Relaxed point defects in LiTaO3 (R3c)

Each is one defect in a periodic cell, named by the atoms that it adds and removes. Nearby atoms may have rearranged, and its site needn't be the most stable one. Unless it was free, the lattice is the bulk crystal's, which may come from another functional.

Tc in place of one Ta atom (Li16O48Ta15Tc, charge +2), loosely relaxed in r2SCAN:
80
Lattice="-5.1368 -8.8972 0 -10.2736 0 0 -5.1368 -2.9657 -9.2009" pbc="T T T"
Li -12.823 -7.377 -9.147
Li -7.748 -7.414 -9.146
Li -10.245 -3.005 -9.149
Ta -17.969 -10.386 -8.485
Ta -12.832 -10.366 -8.484
Ta -15.415 -5.922 -8.48
Ta -10.274 -5.929 -8.491
O -9.356 -10.662 -7.469
O -14.474 -10.606 -7.517
O -17.353 -8.858 -7.513
O -12.18 -8.866 -7.494
O -14.407 -7.235 -7.508
O -9.258 -7.238 -7.522
O -11.919 -6.164 -7.531
O -6.777 -6.126 -7.497
O -14.81 -4.369 -7.473
O -9.648 -4.394 -7.528
O -11.865 -2.808 -7.485
O -6.653 -2.779 -7.46
Li -10.245 -8.856 -6.905
Li -12.816 -4.493 -6.899
Li -7.752 -4.449 -6.903
Li -15.41 -8.898 -6.837
Ta -12.851 -7.421 -6.184
Ta -7.699 -7.415 -6.186
Ta -10.28 -2.954 -6.184
Tc -5.14 -2.958 -6.194
O -10.877 -10.458 -5.285
O -6.048 -4.198 -5.299
O -13.901 -3.15 -5.274
O -16.047 -10.33 -5.221
O -13.851 -8.737 -5.223
O -8.747 -8.743 -5.243
O -11.197 -7.654 -5.205
O -16.338 -7.63 -5.216
O -13.469 -5.855 -5.234
O -8.318 -5.863 -5.213
O -11.313 -4.275 -5.217
O -8.611 -3.202 -5.232
Li -10.275 -5.928 -4.642
Li -7.678 -10.321 -4.532
Li -15.374 -5.984 -4.537
Li -7.775 -1.491 -4.527
Ta -15.409 -8.894 -3.872
Ta -10.231 -8.81 -3.84
Ta -12.791 -4.514 -3.839
Ta -7.792 -4.453 -3.835
O -11.904 -9.131 -2.961
O -4.222 -4.654 -2.962
O -12.217 -2.921 -2.955
O -7.052 -2.918 -2.962
O -4.137 -1.324 -2.955
O -6.79 -9.113 -2.928
O -14.765 -7.358 -2.925
O -9.598 -7.344 -2.876
O -11.842 -5.805 -2.872
O -6.7 -5.752 -2.949
O -9.386 -4.64 -2.881
O -9.266 -1.324 -2.921
Li -12.873 -7.464 -2.276
Li -7.652 -7.425 -2.269
Li -5.137 -2.967 -2.279
Li -10.295 -2.916 -2.268
Ta -5.141 -5.916 -1.586
Ta -7.697 -1.489 -1.586
Ta -2.581 -1.49 -1.587
Ta -10.277 -5.924 -1.495
O -8.329 -8.855 -0.604
O -13.473 -8.845 -0.632
O -11.26 -7.275 -0.578
O -6.147 -7.25 -0.626
O -13.785 -6.152 -0.593
O -8.626 -6.115 -0.572
O -10.942 -4.405 -0.581
O -5.784 -4.395 -0.634
O -8.713 -2.792 -0.608
O -3.578 -2.814 -0.637
O -11.204 -1.698 -0.618
O -6.055 -1.691 -0.628
Li -15.405 -8.9 -0.037

Tc in place of one Ta atom (Li16O48Ta15Tc, atomic moments summing to 1.9 μB), loosely relaxed in r2SCAN:
80
Lattice="-5.1368 -8.8972 0 -10.2736 0 0 -5.1368 -2.9657 -9.2009" pbc="T T T"
Li -12.84 -7.403 -9.169
Li -7.704 -7.417 -9.163
Li -10.277 -2.96 -9.169
Li -5.121 -2.958 -9.141
Ta -17.973 -10.371 -8.482
Ta -12.831 -10.382 -8.481
Ta -15.419 -5.921 -8.478
Ta -10.267 -5.926 -8.479
O -14.48 -10.599 -7.521
O -9.323 -10.577 -7.504
O -12.195 -8.853 -7.515
O -17.321 -8.838 -7.523
O -9.276 -7.255 -7.516
O -14.413 -7.246 -7.514
O -11.922 -6.143 -7.525
O -6.796 -6.14 -7.525
O -14.811 -4.389 -7.485
O -9.622 -4.405 -7.515
O -11.836 -2.806 -7.524
O -6.678 -2.788 -7.483
Li -15.409 -8.9 -6.862
Li -10.265 -8.914 -6.87
Li -12.856 -4.445 -6.882
Li -7.679 -4.443 -6.843
Ta -12.847 -7.414 -6.185
Ta -7.706 -7.415 -6.183
Ta -10.28 -2.963 -6.182
Tc -5.129 -2.938 -6.208
O -10.916 -10.388 -5.218
O -16.057 -10.327 -5.227
O -13.847 -8.742 -5.225
O -8.715 -8.743 -5.228
O -16.334 -7.619 -5.214
O -11.201 -7.638 -5.219
O -13.487 -5.881 -5.226
O -8.345 -5.887 -5.219
O -11.308 -4.282 -5.232
O -6.141 -4.266 -5.174
O -13.83 -3.177 -5.226
O -8.648 -3.177 -5.205
Li -7.711 -10.374 -4.587
Li -10.263 -5.927 -4.563
Li -5.132 -5.913 -4.583
Li -7.718 -1.507 -4.561
Ta -15.408 -8.89 -3.876
Ta -10.271 -8.893 -3.886
Ta -12.844 -4.463 -3.875
Ta -7.666 -4.445 -3.899
O -11.925 -9.114 -2.933
O -6.79 -9.109 -2.928
O -14.757 -7.37 -2.916
O -9.63 -7.382 -2.917
O -11.847 -5.773 -2.913
O -6.705 -5.784 -2.905
O -9.35 -4.673 -2.924
O -4.219 -4.663 -2.919
O -12.204 -2.917 -2.938
O -7.075 -2.917 -2.898
O -9.281 -1.321 -2.91
O -4.139 -1.332 -2.93
Li -12.835 -7.423 -2.256
Li -7.704 -7.423 -2.278
Li -10.262 -2.979 -2.288
Li -5.144 -2.973 -2.278
Ta -10.259 -5.915 -1.583
Ta -5.142 -5.933 -1.577
Ta -7.707 -1.477 -1.577
Ta -2.57 -1.485 -1.587
O -8.343 -8.856 -0.615
O -13.485 -8.841 -0.619
O -6.132 -7.266 -0.613
O -11.268 -7.249 -0.63
O -13.768 -6.136 -0.61
O -8.622 -6.141 -0.604
O -10.917 -4.396 -0.615
O -5.782 -4.402 -0.62
O -8.713 -2.791 -0.598
O -3.572 -2.811 -0.628
O -11.202 -1.684 -0.611
O -6.059 -1.687 -0.614

Tc in place of one Ta atom (Li16O48Ta15Tc, charge -2, atomic moments summing to 1.9 μB), loosely relaxed in r2SCAN:
80
Lattice="-5.1368 -8.8972 0 -10.2736 0 0 -5.1368 -2.9657 -9.2009" pbc="T T T"
Li -15.425 -11.834 -9.18
Li -17.952 -7.424 -9.17
Li -12.856 -7.424 -9.182
Li -5.124 -2.974 -9.078
Ta -17.98 -10.391 -8.501
Ta -12.84 -10.373 -8.482
Ta -15.395 -5.942 -8.494
Ta -10.272 -5.926 -8.476
O -14.501 -10.585 -7.527
O -9.309 -10.575 -7.539
O -17.327 -8.839 -7.509
O -12.185 -8.841 -7.525
O -14.402 -7.288 -7.522
O -9.293 -7.265 -7.515
O -11.926 -6.126 -7.523
O -6.808 -6.137 -7.524
O -14.811 -4.478 -7.48
O -9.609 -4.409 -7.517
O -11.826 -2.818 -7.528
O -6.729 -2.77 -7.51
Li -15.419 -8.907 -6.887
Li -10.271 -8.978 -6.829
Li -12.895 -4.421 -6.849
Li -7.629 -4.436 -6.839
Tc -5.123 -2.955 -6.265
Ta -12.845 -7.416 -6.183
Ta -7.694 -7.415 -6.205
Ta -10.282 -2.967 -6.184
O -16.063 -10.329 -5.223
O -10.914 -10.279 -5.171
O -13.839 -8.753 -5.22
O -8.69 -8.717 -5.205
O -16.321 -7.61 -5.216
O -11.205 -7.595 -5.214
O -13.493 -5.903 -5.218
O -8.366 -5.891 -5.22
O -11.264 -4.303 -5.225
O -13.734 -3.198 -5.191
O -8.651 -3.162 -5.21
O -6.175 -4.244 -5.122
Li -5.136 -5.885 -4.592
Li -7.679 -1.521 -4.583
Li -2.607 -1.485 -4.594
Li -10.269 -5.938 -4.52
Ta -10.301 -8.953 -3.935
Ta -15.409 -8.89 -3.879
Ta -7.647 -4.471 -3.935
Ta -12.87 -4.396 -3.918
O -11.942 -9.087 -2.896
O -6.782 -9.095 -2.918
O -14.75 -7.376 -2.913
O -9.637 -7.365 -2.923
O -11.852 -5.759 -2.932
O -6.703 -5.803 -2.897
O -4.217 -4.668 -2.909
O -9.356 -4.639 -2.918
O -12.18 -2.909 -2.91
O -7.093 -2.92 -2.872
O -9.294 -1.321 -2.907
O -4.126 -1.322 -2.9
Li -12.814 -7.392 -2.255
Li -7.746 -7.415 -2.268
Li -10.262 -2.996 -2.256
Li -5.149 -2.969 -2.305
Ta -10.263 -5.927 -1.647
Ta -5.145 -5.936 -1.581
Ta -7.692 -1.48 -1.603
Ta -2.569 -1.483 -1.582
O -8.352 -8.852 -0.614
O -13.496 -8.849 -0.614
O -6.126 -7.271 -0.616
O -11.271 -7.242 -0.631
O -13.764 -6.129 -0.618
O -8.62 -6.139 -0.627
O -10.928 -4.409 -0.624
O -5.784 -4.406 -0.617
O -8.706 -2.786 -0.59
O -3.568 -2.814 -0.619
O -11.201 -1.681 -0.615
O -6.05 -1.689 -0.612

Tc in place of one Ta atom (Li16O48Ta15Tc, charge -4), loosely relaxed in r2SCAN:
80
Lattice="-5.1368 -8.8972 0 -10.2736 0 0 -5.1368 -2.9657 -9.2009" pbc="T T T"
Li -15.434 -11.825 -9.176
Li -17.947 -7.414 -9.182
Li -12.855 -7.439 -9.191
Li -5.152 -2.959 -9.01
Ta -17.987 -10.38 -8.515
Ta -12.862 -10.383 -8.5
Ta -15.391 -5.936 -8.501
Ta -10.277 -5.929 -8.486
O -14.539 -10.563 -7.516
O -9.252 -10.608 -7.492
O -17.328 -8.827 -7.5
O -12.194 -8.841 -7.5
O -14.408 -7.288 -7.503
O -9.309 -7.272 -7.506
O -11.936 -6.099 -7.501
O -6.821 -6.125 -7.518
O -14.853 -4.486 -7.477
O -9.606 -4.408 -7.497
O -11.822 -2.832 -7.525
O -6.754 -2.733 -7.53
Li -15.425 -8.901 -6.906
Li -10.288 -9.044 -6.815
Li -12.955 -4.371 -6.825
Li -7.604 -4.394 -6.832
Tc -5.143 -2.964 -6.29
Ta -12.839 -7.409 -6.2
Ta -7.695 -7.403 -6.215
Ta -10.283 -2.965 -6.201
O -16.084 -10.323 -5.207
O -13.836 -8.746 -5.194
O -8.679 -8.704 -5.193
O -16.321 -7.596 -5.212
O -11.195 -7.58 -5.212
O -13.5 -5.919 -5.184
O -8.383 -5.888 -5.218
O -11.238 -4.299 -5.197
O -13.72 -3.229 -5.16
O -8.644 -3.135 -5.216
O -10.877 -10.275 -5.148
O -6.19 -4.233 -5.116
Li -5.13 -5.852 -4.601
Li -7.64 -1.524 -4.627
Li -2.639 -1.496 -4.612
Li -10.277 -5.933 -4.488
Ta -7.646 -4.471 -3.951
Ta -15.412 -8.897 -3.897
Ta -10.309 -8.938 -3.948
Ta -12.866 -4.375 -3.948
O -11.947 -9.072 -2.886
O -6.784 -9.069 -2.903
O -14.758 -7.38 -2.893
O -9.613 -7.355 -2.911
O -11.841 -5.79 -2.932
O -6.702 -5.807 -2.893
O -4.217 -4.652 -2.886
O -9.367 -4.622 -2.912
O -12.174 -2.9 -2.866
O -7.093 -2.913 -2.868
O -9.308 -1.321 -2.894
O -4.129 -1.323 -2.894
Li -12.81 -7.379 -2.261
Li -5.149 -2.969 -2.331
Li -7.757 -7.394 -2.239
Li -10.271 -3.006 -2.243
Ta -10.274 -5.92 -1.658
Ta -5.144 -5.93 -1.609
Ta -7.693 -1.472 -1.614
Ta -2.563 -1.476 -1.599
O -13.508 -8.846 -0.61
O -8.38 -8.831 -0.628
O -11.247 -7.243 -0.616
O -6.128 -7.236 -0.593
O -13.763 -6.117 -0.61
O -8.616 -6.095 -0.643
O -10.949 -4.402 -0.63
O -5.785 -4.386 -0.605
O -8.698 -2.776 -0.576
O -3.565 -2.789 -0.582
O -11.2 -1.652 -0.616
O -6.054 -1.678 -0.604

Tc in place of one Ta atom (Li16O48Ta15Tc, charge -3, atomic moments summing to 1 μB), loosely relaxed in r2SCAN:
80
Lattice="-5.1368 -8.8972 0 -10.2736 0 0 -5.1368 -2.9657 -9.2009" pbc="T T T"
Li -15.427 -11.833 -9.173
Li -17.95 -7.424 -9.174
Li -12.854 -7.433 -9.188
Li -5.133 -2.96 -9.053
Ta -17.98 -10.385 -8.512
Ta -12.842 -10.384 -8.495
Ta -15.394 -5.946 -8.501
Ta -10.273 -5.934 -8.488
O -14.519 -10.578 -7.526
O -9.274 -10.587 -7.513
O -17.323 -8.834 -7.509
O -12.19 -8.846 -7.513
O -14.404 -7.289 -7.52
O -9.297 -7.272 -7.515
O -11.928 -6.117 -7.516
O -6.812 -6.131 -7.52
O -14.83 -4.479 -7.473
O -9.608 -4.416 -7.511
O -11.822 -2.828 -7.534
O -6.74 -2.774 -7.534
Li -15.419 -8.909 -6.894
Li -10.27 -8.999 -6.832
Li -12.915 -4.397 -6.839
Li -7.628 -4.422 -6.834
Tc -5.143 -2.958 -6.275
Ta -12.836 -7.415 -6.193
Ta -7.692 -7.411 -6.213
Ta -10.278 -2.966 -6.201
O -16.073 -10.33 -5.218
O -10.908 -10.274 -5.179
O -13.834 -8.745 -5.208
O -8.683 -8.715 -5.201
O -16.319 -7.607 -5.217
O -11.198 -7.593 -5.215
O -13.497 -5.909 -5.212
O -8.378 -5.896 -5.218
O -11.257 -4.304 -5.221
O -13.736 -3.207 -5.154
O -8.649 -3.153 -5.217
O -6.186 -4.255 -5.117
Li -5.131 -5.874 -4.588
Li -7.667 -1.528 -4.599
Li -2.614 -1.494 -4.604
Li -10.274 -5.936 -4.508
Ta -10.296 -8.951 -3.941
Ta -15.409 -8.9 -3.892
Ta -7.648 -4.476 -3.945
Ta -12.86 -4.389 -3.935
O -11.94 -9.084 -2.896
O -6.784 -9.085 -2.91
O -14.755 -7.389 -2.902
O -9.629 -7.367 -2.923
O -11.847 -5.777 -2.93
O -6.701 -5.811 -2.897
O -4.211 -4.67 -2.9
O -9.363 -4.636 -2.914
O -12.171 -2.911 -2.894
O -7.093 -2.92 -2.874
O -9.298 -1.327 -2.905
O -4.128 -1.327 -2.903
Li -12.811 -7.391 -2.252
Li -7.748 -7.405 -2.256
Li -10.259 -3.004 -2.252
Li -5.147 -2.977 -2.319
Ta -10.27 -5.927 -1.654
Ta -5.137 -5.935 -1.602
Ta -7.69 -1.478 -1.612
Ta -2.561 -1.48 -1.592
O -8.365 -8.851 -0.622
O -13.503 -8.85 -0.613
O -6.13 -7.252 -0.608
O -11.256 -7.249 -0.629
O -13.76 -6.127 -0.614
O -8.62 -6.124 -0.64
O -10.936 -4.406 -0.624
O -5.784 -4.4 -0.613
O -8.701 -2.78 -0.581
O -3.56 -2.804 -0.607
O -11.197 -1.673 -0.613
O -6.048 -1.687 -0.614

Tc in place of one Ta atom (Li16O48Ta15Tc, charge -1, atomic moments summing to 2.8 μB), loosely relaxed in r2SCAN:
80
Lattice="-5.1368 -8.8972 0 -10.2736 0 0 -5.1368 -2.9657 -9.2009" pbc="T T T"
Li -15.418 -11.844 -9.175
Li -17.963 -7.421 -9.172
Li -12.851 -7.423 -9.174
Li -5.139 -2.965 -9.112
Ta -17.975 -10.378 -8.48
Ta -12.843 -10.375 -8.48
Ta -15.407 -5.932 -8.481
Ta -10.272 -5.927 -8.477
O -14.502 -10.588 -7.527
O -9.325 -10.58 -7.513
O -17.324 -8.841 -7.521
O -12.194 -8.841 -7.527
O -14.41 -7.266 -7.516
O -9.283 -7.259 -7.512
O -11.924 -6.133 -7.522
O -6.795 -6.143 -7.529
O -14.778 -4.432 -7.503
O -9.617 -4.406 -7.517
O -11.834 -2.811 -7.523
O -6.726 -2.782 -7.506
Li -15.411 -8.902 -6.872
Li -7.666 -4.439 -6.851
Li -10.278 -8.939 -6.848
Li -12.868 -4.426 -6.844
Ta -12.845 -7.414 -6.182
Ta -7.705 -7.415 -6.184
Ta -10.277 -2.964 -6.18
Tc -5.137 -2.962 -6.24
O -16.059 -10.331 -5.221
O -10.91 -10.314 -5.186
O -13.845 -8.747 -5.223
O -8.695 -8.733 -5.215
O -16.329 -7.617 -5.215
O -11.2 -7.617 -5.218
O -13.487 -5.898 -5.215
O -8.352 -5.887 -5.22
O -11.271 -4.296 -5.226
O -6.155 -4.285 -5.18
O -13.753 -3.188 -5.187
O -8.641 -3.166 -5.211
Li -5.126 -5.904 -4.589
Li -7.689 -1.505 -4.584
Li -2.589 -1.488 -4.583
Li -10.269 -5.934 -4.536
Ta -15.408 -8.893 -3.878
Ta -10.293 -8.941 -3.911
Ta -12.868 -4.404 -3.908
Ta -7.654 -4.444 -3.911
O -11.938 -9.1 -2.911
O -6.784 -9.099 -2.919
O -14.756 -7.375 -2.912
O -9.639 -7.374 -2.931
O -11.846 -5.755 -2.924
O -6.706 -5.786 -2.905
O -9.342 -4.658 -2.931
O -4.217 -4.669 -2.908
O -12.183 -2.908 -2.912
O -7.07 -2.914 -2.898
O -9.285 -1.324 -2.907
O -4.132 -1.318 -2.897
Li -12.823 -7.396 -2.262
Li -7.731 -7.416 -2.274
Li -10.261 -2.991 -2.276
Li -5.137 -2.97 -2.292
Ta -10.274 -5.929 -1.623
Ta -5.144 -5.932 -1.579
Ta -7.707 -1.477 -1.582
Ta -2.567 -1.483 -1.579
O -8.349 -8.853 -0.613
O -13.495 -8.85 -0.611
O -11.283 -7.253 -0.633
O -6.136 -7.265 -0.617
O -13.771 -6.137 -0.606
O -8.632 -6.143 -0.625
O -10.914 -4.402 -0.624
O -5.785 -4.402 -0.617
O -8.708 -2.803 -0.609
O -3.57 -2.812 -0.619
O -11.196 -1.683 -0.609
O -6.061 -1.686 -0.611

Tc in place of one Ta atom (Li16O48Ta15Tc, charge +1, atomic moments summing to 0.9 μB), loosely relaxed in r2SCAN:
80
Lattice="-5.1368 -8.8972 0 -10.2736 0 0 -5.1368 -2.9657 -9.2009" pbc="T T T"
Li -12.833 -7.382 -9.157
Li -15.394 -2.97 -9.185
Li -10.262 -2.98 -9.157
Li -7.716 -7.415 -9.148
Ta -17.986 -10.373 -8.476
Ta -12.825 -10.364 -8.482
Ta -15.417 -5.922 -8.474
Ta -10.267 -5.929 -8.481
O -14.47 -10.604 -7.518
O -9.356 -10.6 -7.484
O -12.188 -8.855 -7.502
O -17.339 -8.843 -7.517
O -14.41 -7.249 -7.513
O -9.275 -7.248 -7.511
O -11.923 -6.151 -7.531
O -6.796 -6.134 -7.523
O -14.812 -4.397 -7.476
O -9.638 -4.399 -7.514
O -11.86 -2.798 -7.496
O -6.639 -2.771 -7.461
Li -15.414 -8.897 -6.851
Li -10.259 -8.894 -6.865
Li -12.838 -4.482 -6.909
Li -7.702 -4.45 -6.866
Ta -12.851 -7.412 -6.183
Ta -7.7 -7.411 -6.182
Ta -10.282 -2.953 -6.182
Tc -5.135 -2.945 -6.194
O -13.913 -3.148 -5.265
O -10.911 -10.386 -5.227
O -16.053 -10.322 -5.223
O -13.846 -8.733 -5.219
O -8.72 -8.729 -5.221
O -16.332 -7.618 -5.216
O -11.203 -7.628 -5.209
O -13.482 -5.851 -5.239
O -8.326 -5.864 -5.22
O -11.323 -4.271 -5.223
O -6.125 -4.207 -5.238
O -8.64 -3.181 -5.21
Li -10.254 -5.934 -4.619
Li -5.13 -5.932 -4.569
Li -7.681 -10.314 -4.522
Li -7.72 -1.498 -4.544
Ta -15.401 -8.889 -3.872
Ta -10.269 -8.869 -3.874
Ta -7.734 -4.437 -3.863
Ta -12.803 -4.507 -3.845
O -4.227 -4.649 -2.956
O -12.218 -2.919 -2.956
O -11.924 -9.115 -2.933
O -6.788 -9.11 -2.927
O -14.76 -7.356 -2.922
O -9.628 -7.37 -2.898
O -11.855 -5.797 -2.882
O -6.7 -5.76 -2.933
O -9.369 -4.662 -2.907
O -7.072 -2.915 -2.91
O -9.277 -1.317 -2.907
O -4.135 -1.323 -2.938
Li -7.682 -7.423 -2.291
Li -10.28 -2.951 -2.27
Li -5.144 -2.964 -2.281
Li -12.861 -7.455 -2.244
Ta -5.139 -5.92 -1.583
Ta -7.703 -1.48 -1.573
Ta -2.576 -1.485 -1.582
Ta -10.261 -5.933 -1.537
O -8.33 -8.856 -0.6
O -13.484 -8.836 -0.619
O -11.267 -7.258 -0.593
O -6.134 -7.254 -0.617
O -13.773 -6.136 -0.608
O -8.613 -6.133 -0.588
O -10.922 -4.409 -0.607
O -5.782 -4.396 -0.628
O -8.715 -2.788 -0.597
O -3.575 -2.812 -0.63
O -11.202 -1.696 -0.619
O -6.058 -1.684 -0.615
